Relaxed surfaces of Y7Ge2S8Li3 (P-1)

Miller indices refer to the conventional cell with roughly a = 6.9 Å, b = 6.9 Å, c = 10.5 Å, alpha = 70.9°, beta = 109.1°, gamma = 99.6°. A slab's termination, or an adsorbate's site, needn't be the most stable one. Unless it was free, the lattice is the bulk crystal's, which may come from another functional.

A (121) slab (8 Ge, 12 Li, 32 S and 28 Y atoms), relaxed in r2SCAN:
80
Lattice="11.1849 0 0 -2.7209 14.0016 0 0 0 23.8247" pbc="T T F"
Ge 5.682 8.382 7.547
Ge 8.488 11.184 7.577
S 5.591 2.782 7.696
S 2.882 5.552 7.71
S 0.132 8.434 7.68
S 2.847 11.128 7.698
S 0.036 13.993 7.69
S 0.097 2.726 7.766
Y 2.846 2.776 7.803
Y 5.733 5.553 7.759
S 8.508 5.582 7.772
Y 8.541 8.331 7.783
Y 2.868 8.388 7.832
Y 0.114 11.162 7.813
Y 5.601 11.261 7.836
S 5.717 13.994 7.777
Y 8.396 13.981 7.834
Li 5.956 0.159 7.997
Li 8.546 2.589 8.008
Li -0.061 5.406 8.012
Li 8.326 0.027 10.39
Y 5.747 2.711 10.441
Li 0.235 8.294 10.368
Li 2.905 11.162 10.424
Y 0.035 2.804 10.537
Ge 2.871 2.776 10.533
S 8.496 2.768 10.539
Y 8.511 5.51 10.495
S 0.057 5.553 10.548
Y 2.812 5.621 10.539
S 8.505 8.348 10.532
S 2.849 8.371 10.495
Y 5.618 8.377 10.454
S 0.126 11.172 10.483
S 5.694 11.151 10.539
Y 8.493 11.163 10.462
S -2.662 13.98 10.522
Y 0.223 13.955 10.466
S 2.971 13.955 10.52
Ge 5.686 5.552 10.562
S 5.683 2.733 13.303
S 0.049 2.757 13.304
S 2.895 5.54 13.342
S 8.512 5.562 13.285
S 0.171 8.341 13.33
S 5.701 8.364 13.293
Y 0.208 11.091 13.286
S 2.963 11.16 13.277
Y 5.694 11.203 13.33
Ge 8.52 11.161 13.263
Ge 0.149 13.936 13.292
Y 2.986 13.908 13.288
S 5.71 13.944 13.286
Y 11.179 0 13.384
Li 8.6 2.684 13.434
Y 2.797 2.758 13.359
Y 5.712 5.55 13.363
Li 0.115 5.55 13.401
Y 8.587 8.335 13.371
Li 2.785 8.418 13.457
Li 8.38 0.122 15.817
Li -0.214 2.551 15.828
Li 3.081 11.307 15.813
Y 5.809 2.732 15.991
S 8.489 2.719 16.048
Y 8.604 5.452 15.989
Y 2.907 5.55 16.012
Y 0.152 8.325 15.993
Y 5.664 8.381 16.042
Y 0.174 13.937 16.022
S 2.985 2.719 16.135
S 0.174 5.584 16.126
S 2.889 8.278 16.145
S 5.697 11.131 16.053
S 0.138 11.16 16.115
Y 8.473 11.16 16.065
S -2.57 13.931 16.129
S 2.924 13.986 16.059
Ge 5.718 5.529 16.248
Ge 8.524 8.33 16.278

A (001) slab (8 Ge, 12 Li, 32 S and 28 Y atoms), relaxed in r2SCAN:
80
Lattice="6.8737 0 0 2.2872 13.5559 0 0 0 34.1445" pbc="T T F"
S 1.346 3.187 8.185
S 2.366 10.16 8.168
Li 7.321 11.554 8.155
Li 4.356 8.887 8.928
S 5.659 0.145 9.026
Li 3.289 2.086 8.963
S 6.865 6.989 9.053
Y 2.087 5.304 9.452
Y 3.286 12.176 9.577
S 5.661 10.736 9.907
S 4.471 3.921 10.031
Y 6.779 2.362 10.23
Y 7.961 9.079 10.307
S 2.227 0.761 10.924
S 3.378 7.55 10.862
Y 5.677 6.055 11.272
Y 6.816 12.846 11.375
Ge 1.064 4.446 11.886
Ge 2.227 11.229 11.911
Y 3.379 2.937 12.388
Y 4.528 9.695 12.393
Ge 5.677 1.403 12.828
Ge 6.815 8.181 12.824
Y 2.204 6.563 13.384
Y 3.347 13.36 13.419
S 4.522 5.08 13.795
S 5.669 11.844 13.799
Y 6.837 3.505 14.347
Y 7.979 10.265 14.363
S 2.239 1.938 14.742
S 3.389 8.707 14.71
Y 4.55 0.439 15.246
Y 5.683 7.203 15.239
S 1.042 5.655 15.695
S 2.183 12.421 15.713
Li 3.366 4.089 16.285
Li 4.507 10.884 16.305
S 5.636 2.536 16.634
S 6.775 9.31 16.636
Li 1.071 1.028 17.067
Li 2.197 7.755 17.077
S 4.505 6.247 17.51
S 5.654 13.029 17.508
Li 7.922 11.455 17.839
Li 6.776 4.695 17.86
S 2.226 3.128 18.45
S 3.372 9.918 18.432
Y 4.458 1.58 18.906
Y 5.592 8.344 18.899
S 6.753 0.076 19.434
S 7.903 6.845 19.402
Y 3.305 5.278 19.797
Y 4.449 12.075 19.781
S 5.62 3.703 20.349
S 6.76 10.495 20.345
Y 2.208 8.98 20.725
Y 1.064 2.22 20.761
Ge 3.326 0.603 21.321
Ge 4.465 7.38 21.317
Y 6.762 5.846 21.756
Y 7.901 12.644 21.751
Ge 3.328 11.11 22.234
Ge 2.204 4.337 22.259
Y 5.613 9.493 22.769
Y 4.465 2.728 22.872
S 7.915 8.022 23.22
S 6.764 1.233 23.282
Y 4.467 13.26 23.838
Y 3.363 6.422 23.915
S 5.671 4.863 24.113
S 6.767 11.603 24.237
Y 2.269 10.163 24.567
Y 1.181 3.48 24.692
S 3.277 1.794 25.092
S 4.483 8.638 25.118
Li 6.853 6.697 25.182
Li 8.073 13.452 25.216
S 1.922 5.597 25.959
Li 5.108 10.785 25.989
S 3.189 12.179 25.977

A (-213) slab (8 Ge, 12 Li, 32 S and 28 Y atoms), relaxed in r2SCAN:
80
Lattice="11.1849 0 0 2.8919 14.0156 0 0 0 23.8309" pbc="T T F"
Ge 11.218 5.609 7.522
Ge 11.246 11.224 7.541
S 11.069 0.013 7.679
S 8.409 2.814 7.72
Y 11.254 2.781 7.742
S 2.847 2.858 7.738
S 5.63 5.606 7.725
S 2.845 8.384 7.725
S 8.414 8.41 7.718
Y 2.905 11.216 7.735
S 8.481 13.962 7.735
Y 8.245 0.023 7.798
Y 2.9 5.589 7.802
Y 8.345 5.666 7.824
Y 11.19 8.418 7.766
Y 8.416 11.233 7.828
S 5.682 11.286 7.767
Li 5.5 2.91 7.991
Li 6.033 13.903 8.002
Li 5.825 8.164 8.053
Li 5.623 0.001 10.298
Li 5.798 5.537 10.281
Y 11.139 5.624 10.449
Li 8.29 8.465 10.365
S 8.363 0.033 10.478
Y 11.182 0.003 10.473
Y 2.892 2.733 10.47
Y 8.367 2.828 10.531
Ge 11.209 2.793 10.523
S 2.835 5.603 10.499
S 8.39 5.587 10.468
Y 2.953 8.391 10.492
S 11.249 8.413 10.513
Ge 2.873 11.217 10.509
Y 5.711 11.182 10.483
S 8.44 11.186 10.492
Y 11.184 11.254 10.497
S 5.639 2.799 10.556
S 5.698 8.42 10.58
S 5.705 13.974 10.58
Ge 2.825 2.8 13.308
Y 5.667 2.766 13.3
S 8.396 2.794 13.275
S 11.221 5.635 13.251
Ge 2.868 8.392 13.322
Y 5.743 8.355 13.333
S 8.486 8.423 13.339
Y 11.215 8.427 13.348
Y 2.788 11.218 13.339
S 5.677 11.196 13.318
S 11.228 11.189 13.251
S 2.907 14.006 13.332
S 5.645 0.006 13.362
Y 11.143 2.861 13.36
Y 2.853 5.591 13.358
S 5.671 5.561 13.353
Y 5.787 13.985 13.382
Li 8.411 5.593 13.532
Li 8.637 11.144 13.466
Li 8.236 0.057 13.55
Li 8.535 2.683 15.84
Li 10.894 5.706 15.829
Li 11.101 11.445 15.778
Y 11.134 0.004 16.029
Y 5.79 5.57 16.032
Y 8.51 8.376 16.002
Y 8.581 13.943 16.007
S 11.187 2.736 16.093
Y 2.781 2.813 16.089
S 5.625 2.779 16.111
S 8.445 5.647 16.096
S 11.244 8.323 16.064
Y 2.836 8.393 16.096
S 2.896 11.225 16.106
Y 5.736 11.191 16.065
S 8.513 11.199 16.113
S 11.296 14.003 16.106
S 2.965 5.581 16.152
Ge 5.681 8.385 16.29
Ge 5.708 14 16.309

A (1-12) slab (8 Ge, 12 Li, 32 S and 28 Y atoms), relaxed in r2SCAN:
80
Lattice="8.8755 0 0 -0.0533 17.6886 0 0 0 23.9744" pbc="T T F"
Ge 1.738 12.398 7.589
S 3.571 7.131 7.716
S 8.767 8.866 7.726
S 5.297 10.567 7.705
Ge 7.034 14.209 7.658
S 0.026 0.006 7.829
S 7.054 5.241 7.814
Y 6.197 7.787 7.832
Y 2.58 9.685 7.761
Y 7.931 11.517 7.785
Y 4.381 13.322 7.835
S 3.503 15.992 7.794
S 5.216 1.67 7.854
S 1.763 3.403 7.915
Y 2.656 0.905 8.044
Li 4.553 4.114 8.017
Li 0.665 5.655 7.964
Y 0.858 15.108 7.957
Y 6.196 16.907 8.019
Li 8.103 2.637 8.083
Li 5.303 1.666 10.391
Y 3.481 6.994 10.433
Y 7.017 5.161 10.503
Y 8.824 8.789 10.545
Ge 2.593 9.699 10.539
S 7.923 11.496 10.528
Y 1.753 12.424 10.537
S 4.41 13.249 10.544
Li 8.814 17.678 10.504
S 7.962 2.578 10.63
Y 1.717 3.435 10.597
S 4.356 4.35 10.64
S 0.842 6.105 10.597
Ge 6.17 7.9 10.58
Y 5.283 10.597 10.615
Y 7.045 14.174 10.556
S 0.8 15.005 10.64
S 2.621 0.829 10.663
Li 3.48 15.966 10.686
S 6.154 16.772 10.668
S -0.025 8.814 13.334
S 5.245 10.587 13.344
S 1.71 12.336 13.312
S 7 14.081 13.306
Li 0.798 14.887 13.289
S 3.478 15.848 13.334
Y 2.578 0.741 13.437
S 5.283 1.669 13.447
Y 7.924 2.568 13.359
Ge 1.738 3.466 13.435
Y 4.383 4.376 13.43
Ge 7.036 5.265 13.394
S 3.489 7.059 13.377
Y 2.614 9.729 13.377
Y 6.109 16.679 13.418
S 8.743 17.604 13.43
Y 0.85 6.17 13.542
Y 6.189 8.003 13.471
Li 4.339 13.175 13.47
Li 7.903 11.499 13.583
Li 5.103 10.528 15.891
Y 1.675 12.259 15.931
Li 3.667 7.51 16.01
Li 8.654 9.05 15.957
Y 6.957 13.946 15.955
Y 3.419 15.745 16.017
Y 7.01 5.378 16.142
S 2.569 9.762 16.059
S 7.99 11.495 16.121
S 4.305 13.158 16.145
Y 8.773 17.531 16.14
Y 5.276 1.647 16.189
Y 1.751 3.479 16.214
S 4.44 4.299 16.248
S 6.152 7.924 16.161
S 0.775 14.861 16.18
S 7.91 2.597 16.269
S 0.76 6.034 16.258
Ge 6.12 16.645 16.317
Ge 2.593 0.767 16.385
